Relaxed structures: F-43m SiGe(110) on P31c Si3N4(10-10)

2 cells of SiGe(110) on 1 of Si3N4(10-10), with [001] along [0001]; the film is strained by +1.5% and −1.0% in the plane and −0.2% along its normal. The learned potential PET-MAD placed the film on the substrate, for up to three pairs of terminations. DFT then relaxed up to 6 Å on each side of the interface, with the rest of the substrate held and the rest of the film rigid, and the same atoms of each slab alone.

The strained slab of F-43m SiGe(110) alone (Ge24H4Si24), relaxed in r2SCAN+rVV10:
52
Lattice="5.6136 0 0 0 7.7442 0 0 0 36" pbc="T T F"
Ge 2.312 1.057 6.54
Ge 2.312 4.929 6.54
Si 1.121 2.993 7.295
Si 1.121 6.865 7.295
Si 3.478 1.056 8.701
Si 3.478 4.928 8.701
Ge 4.881 2.992 8.751
Ge 4.881 6.864 8.751
Ge 2.127 1.056 10.693
Si 0.711 2.992 10.713
Ge 2.127 4.928 10.693
Si 0.711 6.864 10.713
Si 3.509 1.054 12.663
Ge 4.917 2.991 12.663
Si 3.509 4.926 12.663
Ge 4.917 6.863 12.663
Ge 2.11 1.054 14.613
Si 0.703 2.991 14.613
Ge 2.11 4.927 14.613
Si 0.703 6.863 14.613
Si 3.509 1.054 16.564
Ge 4.917 2.991 16.564
Si 3.509 4.926 16.564
Ge 4.917 6.863 16.564
Ge 2.11 1.054 18.515
Si 0.703 2.991 18.515
Ge 2.11 4.927 18.515
Si 0.703 6.863 18.515
Si 3.509 1.054 20.465
Ge 4.917 2.991 20.465
Si 3.509 4.926 20.465
Ge 4.917 6.863 20.465
Ge 2.11 1.054 22.416
Si 0.703 2.991 22.416
Ge 2.11 4.927 22.416
Si 0.703 6.863 22.416
Si 3.509 1.057 24.365
Ge 4.919 2.992 24.363
Si 3.509 4.929 24.365
Ge 4.919 6.864 24.363
Ge 2.11 1.058 26.312
Si 0.708 2.995 26.313
Ge 2.11 4.931 26.312
Si 0.708 6.867 26.313
Si 3.526 1.064 28.235
Ge 4.894 2.999 28.218
Si 3.526 4.936 28.235
Ge 4.894 6.872 28.218
H 2.669 1.065 29.458
H 0.153 3.002 29.485
H 2.669 4.937 29.458
H 0.153 6.875 29.485

The interface (Ge24H4N48Si60), relaxed in r2SCAN+rVV10:
136
Lattice="5.6136 0 0 0 7.7442 0 0 0 57.6" pbc="T T F"
N 0.843 6.242 6.811
N 1.518 1.291 6.994
N 2.784 3.973 7.392
Si 0.678 0.008 7.502
Si 1.839 5.329 7.694
Si 1.753 2.566 8.003
Si 4.159 3.574 8.661
N 0.137 2.799 8.899
N 5.445 0 9.044
N 3.015 2.407 9.201
N 1.544 5.553 9.367
N 4.273 5.07 9.566
Si 5.596 6.179 9.821
Si 5.58 1.431 10.089
Si 2.796 5.232 10.484
Si 2.785 2.238 10.851
N 1.443 1.181 11.063
N 4.348 1.651 11.35
N 2.494 3.848 11.455
N 0.181 6.541 11.509
N 2.994 6.516 11.604
Si 1.587 7.454 11.965
Si 4.447 6.429 12.551
Si 4.447 1.629 13.094
Si 2.806 4.094 13.123
N 4.337 4.9 13.367
N 1.644 0 13.672
N 4.45 0 13.672
N 0.218 2.452 13.693
N 3.025 2.452 13.651
N 1.53 4.9 13.977
Si 5.612 4.094 14.222
Si 1.64 1.629 14.25
Si 1.64 6.429 14.794
Si 4.447 7.431 15.372
N 0.218 6.5 15.785
N 3.025 6.536 15.806
N 5.298 3.872 15.908
N 1.53 1.687 15.983
N 4.337 1.158 16.288
Si 5.612 2.301 16.559
Si 5.612 5.221 16.943
Si 2.806 1.349 17.108
Si 2.806 6.173 17.492
N 1.53 5.03 17.763
N 2.491 0 18.143
N 4.337 5.559 18.068
N 0.218 2.664 18.245
N 3.025 2.628 18.266
Si 1.64 3.558 18.679
Si 4.447 2.557 19.257
Si 2.806 0.222 19.829
Si 4.447 5.501 19.801
N 4.337 1.028 20.074
N 1.644 3.872 20.379
N 4.45 3.872 20.379
N 0.218 6.324 20.4
N 3.025 6.324 20.358
N 1.53 1.028 20.684
Si 5.612 0.222 20.928
Si 1.64 5.501 20.957
Si 1.643 2.559 21.512
Si 4.436 3.565 22.082
N 0.209 2.64 22.489
N 5.304 0.01 22.614
N 3.019 2.674 22.551
N 1.506 5.523 22.677
N 4.318 5.045 22.994
Si 5.612 6.176 23.24
Si 5.611 1.367 23.645
Si 2.775 5.228 23.807
Si 2.823 2.314 24.26
N 1.51 1.204 24.476
N 4.373 1.677 24.817
N 2.534 3.902 24.9
N 0.211 6.518 24.933
N 2.958 6.599 24.854
Si 1.591 7.495 25.427
Si 4.351 6.45 25.805
Si 4.474 1.559 26.582
Si 2.791 3.982 26.618
N 4.123 5.098 26.881
N 2.961 2.274 26.99
N 4.565 7.592 27.078
Ge 1.814 0.94 27.746
Si 4.867 6.124 28.119
Si 0.124 2.553 28.221
Ge 1.203 4.676 28.202
Si 2.7 0.494 30
Ge 4.132 2.424 30.036
Si 2.633 4.356 30.11
Ge 3.993 6.294 30.269
Ge 1.286 0.527 31.974
Si 5.45 2.424 32.033
Ge 1.268 4.326 32.058
Si 5.537 6.303 32.063
Si 2.676 0.489 33.981
Ge 4.083 2.425 33.981
Si 2.676 4.361 33.981
Ge 4.083 6.297 33.981
Ge 1.277 0.489 35.932
Si 5.483 2.425 35.932
Ge 1.277 4.361 35.932
Si 5.483 6.297 35.932
Si 2.676 0.489 37.882
Ge 4.083 2.425 37.882
Si 2.676 4.361 37.882
Ge 4.083 6.297 37.882
Ge 1.277 0.489 39.833
Si 5.483 2.425 39.833
Ge 1.277 4.361 39.833
Si 5.483 6.297 39.833
Si 2.676 0.489 41.784
Ge 4.083 2.425 41.784
Si 2.676 4.361 41.784
Ge 4.083 6.297 41.784
Ge 1.277 0.489 43.734
Si 5.483 2.425 43.734
Ge 1.277 4.361 43.734
Si 5.483 6.297 43.734
Si 2.675 0.492 45.684
Ge 4.085 2.427 45.682
Si 2.675 4.364 45.684
Ge 4.085 6.299 45.682
Ge 1.277 0.493 47.631
Si 5.488 2.43 47.631
Ge 1.277 4.365 47.631
Si 5.488 6.302 47.631
Ge 4.061 2.434 49.537
Ge 4.061 6.306 49.537
Si 2.692 0.498 49.553
Si 2.692 4.37 49.553
H 1.835 0.499 50.776
H 4.933 2.437 50.803
H 1.835 4.371 50.776
H 4.933 6.309 50.803
